Relaxed structures: Fm-3m NiSi2(110) on Fm-3m TiN(100)

4 cells of NiSi2(110) on 9 of TiN(100), with [1-11] along [011]; the film is strained by +2.3% and −3.5% in the plane and +0.7% along its normal. The learned potential PET-MAD placed the film on the substrate, for up to three pairs of terminations. DFT then relaxed up to 6 Å on each side of the interface, with the rest of the substrate held and the rest of the film rigid, and the same atoms of each slab alone.

The interface (54 N, 28 Ni, 56 Si and 54 Ti atoms), relaxed in r2SCAN+rVV10:
192
Lattice="-8.9787 0 0 -2.9929 -8.9787 0 0 0 38.4" pbc="T T F"
N -8.977 -5.986 6.839
N -5.984 -5.986 6.839
N -2.992 -5.986 6.839
N -8.977 -2.993 6.839
N -5.984 -2.993 6.839
N -2.992 -2.993 6.839
N -8.977 0 6.839
N -5.984 0 6.839
N -2.991 0 6.839
Ti -10.475 -7.485 7.022
Ti -7.482 -7.485 7.022
Ti -4.489 -7.485 7.022
Ti -7.482 -4.492 7.022
Ti -4.489 -4.492 7.022
Ti -1.496 -4.492 7.022
Ti -7.482 -1.499 7.022
Ti -4.489 -1.499 7.022
Ti -1.496 -1.499 7.022
N -10.475 -7.484 9.002
N -7.482 -7.484 9.002
N -4.49 -7.484 9.002
Ti -8.981 -5.988 9.023
Ti -5.988 -5.988 9.023
Ti -2.995 -5.988 9.023
N -7.482 -4.491 9.002
N -4.49 -4.491 9.002
N -1.497 -4.491 9.002
Ti -8.981 -2.995 9.023
Ti -5.988 -2.995 9.023
Ti -2.995 -2.995 9.023
N -7.483 -1.498 9.002
N -4.49 -1.498 9.002
N -1.497 -1.498 9.002
Ti -5.988 -0.002 9.023
Ti -2.995 -0.002 9.023
Ti -0.002 -0.002 9.023
Ti -10.478 -7.482 11.103
Ti -7.485 -7.482 11.103
Ti -4.492 -7.482 11.103
N -8.979 -5.987 11.132
N -5.986 -5.987 11.132
N -2.993 -5.987 11.132
Ti -7.485 -4.49 11.103
Ti -4.492 -4.49 11.103
Ti -1.499 -4.49 11.103
N -8.979 -2.994 11.132
N -5.986 -2.994 11.132
N -2.993 -2.994 11.132
Ti -7.485 -1.497 11.103
Ti -4.492 -1.497 11.103
Ti -1.499 -1.497 11.103
N -5.986 -0.001 11.132
N -2.993 -0.001 11.132
N -0.001 -0.001 11.132
Ti -8.98 -8.978 13.247
N -10.476 -7.483 13.211
N -7.484 -7.483 13.214
N -4.494 -7.483 13.212
Ti -5.989 -5.987 13.246
N -7.483 -4.489 13.211
N -4.492 -4.49 13.212
N -1.498 -4.49 13.207
Ti -8.983 -2.991 13.248
Ti -5.988 -2.992 13.239
Ti -2.994 -2.996 13.247
N -7.484 -1.497 13.211
N -4.493 -1.497 13.211
N -1.5 -1.496 13.208
Ti -2.992 -0.005 13.248
Ti -8.984 -5.983 13.251
Ti -2.996 -5.986 13.255
Ti 0 -0.001 13.252
Ti -10.476 -7.487 15.347
Ti -7.482 -7.482 15.343
Ti -10.475 -4.495 15.342
Ti -4.504 -4.491 15.345
Ti -7.477 -1.497 15.349
Ti -1.502 -1.49 15.346
N -8.979 -8.977 15.374
Ti -4.497 -7.48 15.351
N -8.978 -5.985 15.386
N -5.99 -5.988 15.374
N -2.996 -5.987 15.374
Ti -7.475 -4.491 15.351
N -8.977 -2.992 15.363
N -5.989 -2.992 15.389
N -3 -2.995 15.364
Ti -4.5 -1.496 15.351
N -2.999 -0.003 15.389
N -0.005 -0.001 15.371
N -10.49 -7.467 17.418
N -7.485 -7.481 17.429
N -4.484 -7.505 17.412
Ti -3.002 -5.984 17.449
N -7.484 -4.469 17.385
N -4.497 -4.509 17.413
N -1.49 -4.467 17.397
Ti -8.981 -3.001 17.442
Ti -2.999 -2.992 17.445
N -7.481 -1.47 17.406
N -4.495 -1.511 17.383
N -1.509 -1.529 17.393
Ti -8.982 -8.966 17.484
Ti -2.997 -8.974 17.454
Ti -8.954 -5.988 17.481
Ti -5.99 -5.998 17.495
Ti -5.984 -2.994 17.546
Ti -3.024 -0.001 17.504
Si -9.656 -7.453 20.086
Si -5.333 -7.334 20.079
Si -6.685 -5.161 20.067
Si -2.321 -5.147 20.098
Si -8.291 -2.963 20.077
Si -3.701 -2.854 20.075
Si -5.313 -0.661 20.073
Si -0.713 -0.624 20.091
Ni -3.005 -7.372 20.171
Ni -8.99 -5.236 20.207
Ni -5.996 -2.916 20.231
Ni -3.013 -0.576 20.216
Si -11.285 -8.524 21.982
Si -6.711 -8.477 22.032
Si -8.287 -6.311 22.029
Si -3.714 -6.25 21.993
Si -9.693 -4.037 21.979
Si -5.295 -4.037 22.026
Ni -8.996 -1.791 22.042
Si -6.707 -1.778 22.017
Si -2.311 -1.769 21.988
Ni -8.992 -8.537 22.1
Ni -6.005 -6.254 22.099
Ni -3.009 -4.009 22.062
Si -9.704 -7.376 23.935
Si -5.296 -7.409 23.937
Ni -3.01 -7.395 23.933
Si -2.306 -5.159 23.923
Si -6.713 -5.123 23.939
Si -8.292 -2.917 23.916
Si -3.718 -2.884 23.923
Si -5.293 -0.688 23.94
Si -0.722 -0.651 23.916
Ni -9.001 -5.142 23.951
Ni -6.005 -2.904 23.971
Ni -3.006 -0.662 23.957
Si -11.279 -8.523 25.835
Ni -8.997 -8.515 25.835
Si -6.714 -8.507 25.836
Si -8.286 -6.279 25.835
Ni -6.004 -6.271 25.835
Si -3.721 -6.262 25.836
Si -9.707 -4.018 25.836
Si -5.293 -4.034 25.835
Ni -3.011 -4.026 25.835
Ni -8.997 -1.781 25.835
Si -6.714 -1.773 25.836
Si -2.3 -1.789 25.835
Si -9.712 -7.368 27.721
Si -5.285 -7.416 27.721
Ni -3.01 -7.392 27.73
Si -2.292 -5.171 27.721
Ni -8.996 -5.147 27.73
Si -6.719 -5.124 27.721
Si -8.278 -2.927 27.721
Ni -6.003 -2.902 27.73
Si -3.727 -2.879 27.721
Si -5.285 -0.682 27.721
Ni -3.01 -0.657 27.73
Si -0.734 -0.634 27.721
Ni -8.994 -8.512 29.527
Ni -6.001 -6.268 29.527
Ni -3.008 -4.023 29.527
Ni -8.994 -1.778 29.527
Si -11.273 -8.53 29.681
Si -6.714 -8.495 29.684
Si -8.28 -6.285 29.681
Si -3.721 -6.25 29.684
Si -9.707 -4.005 29.684
Si -5.287 -4.04 29.681
Si -6.714 -1.761 29.684
Si -2.295 -1.796 29.681
Ni -3.005 -7.39 31.478
Ni -8.99 -5.145 31.478
Ni -5.997 -2.901 31.478
Ni -3.005 -0.656 31.478
Si -9.665 -7.455 31.585
Si -5.324 -7.32 31.585
Si -6.672 -5.21 31.585
Si -2.331 -5.075 31.585
Si -3.679 -2.966 31.585
Si -8.316 -2.831 31.585
Si -0.686 -0.721 31.585
Si -5.324 -0.586 31.585

The strained slab of Fm-3m NiSi2(110) alone (28 Ni and 56 Si atoms), relaxed in r2SCAN+rVV10:
84
Lattice="-8.9787 0 0 -2.9929 -8.9787 0 0 0 25.6" pbc="T T F"
Si -9.677 -7.468 7.056
Ni -3.016 -7.391 7.139
Si -5.335 -7.315 7.056
Si -6.683 -5.223 7.056
Ni -9.001 -5.147 7.14
Si -2.341 -5.069 7.056
Si -3.691 -2.978 7.056
Ni -6.009 -2.901 7.139
Si -8.328 -2.825 7.056
Ni -3.015 -0.657 7.139
Si -0.697 -0.733 7.056
Si -5.334 -0.58 7.056
Si -11.287 -8.521 8.944
Si -6.717 -8.505 8.944
Si -8.294 -6.277 8.944
Si -3.725 -6.26 8.944
Si -9.71 -4.016 8.944
Si -5.301 -4.032 8.944
Si -6.718 -1.771 8.944
Si -2.308 -1.788 8.944
Ni -9.002 -8.514 9.096
Ni -6.009 -6.269 9.096
Ni -3.016 -4.024 9.096
Ni -9.002 -1.78 9.096
Si -9.714 -7.371 10.912
Si -5.3 -7.413 10.913
Ni -3.017 -7.392 10.902
Si -2.307 -5.168 10.913
Ni -9.003 -5.147 10.902
Si -6.721 -5.126 10.912
Si -8.293 -2.924 10.913
Ni -6.01 -2.902 10.902
Si -3.728 -2.882 10.912
Si -5.3 -0.679 10.912
Ni -3.017 -0.658 10.902
Si -0.735 -0.637 10.912
Si -11.286 -8.523 12.803
Ni -9.004 -8.515 12.803
Si -6.721 -8.507 12.804
Si -8.293 -6.279 12.803
Ni -6.011 -6.271 12.803
Si -3.728 -6.262 12.804
Si -9.714 -4.018 12.804
Si -5.3 -4.034 12.803
Ni -3.018 -4.026 12.803
Ni -9.004 -1.781 12.803
Si -6.721 -1.773 12.804
Si -2.307 -1.789 12.803
Si -9.72 -7.368 14.688
Si -5.292 -7.416 14.689
Ni -3.017 -7.392 14.698
Si -2.299 -5.171 14.689
Ni -9.003 -5.147 14.698
Si -6.727 -5.124 14.688
Si -8.285 -2.927 14.689
Ni -6.01 -2.902 14.698
Si -3.734 -2.879 14.688
Si -5.292 -0.682 14.689
Ni -3.017 -0.658 14.698
Si -0.741 -0.634 14.688
Ni -9.001 -8.513 16.495
Ni -6.008 -6.268 16.495
Ni -3.015 -4.023 16.495
Ni -9.001 -1.779 16.495
Si -11.28 -8.53 16.649
Si -8.288 -6.285 16.649
Si -5.295 -4.04 16.649
Si -2.302 -1.796 16.649
Si -6.721 -8.495 16.652
Si -3.728 -6.25 16.652
Si -9.714 -4.006 16.652
Si -6.721 -1.761 16.652
Ni -3.012 -7.39 18.446
Ni -8.998 -5.145 18.446
Ni -6.005 -2.901 18.446
Ni -3.012 -0.656 18.446
Si -9.672 -7.455 18.553
Si -5.331 -7.32 18.552
Si -6.679 -5.211 18.553
Si -2.338 -5.076 18.552
Si -3.686 -2.966 18.553
Si -8.324 -2.831 18.552
Si -0.694 -0.721 18.553
Si -5.331 -0.586 18.552
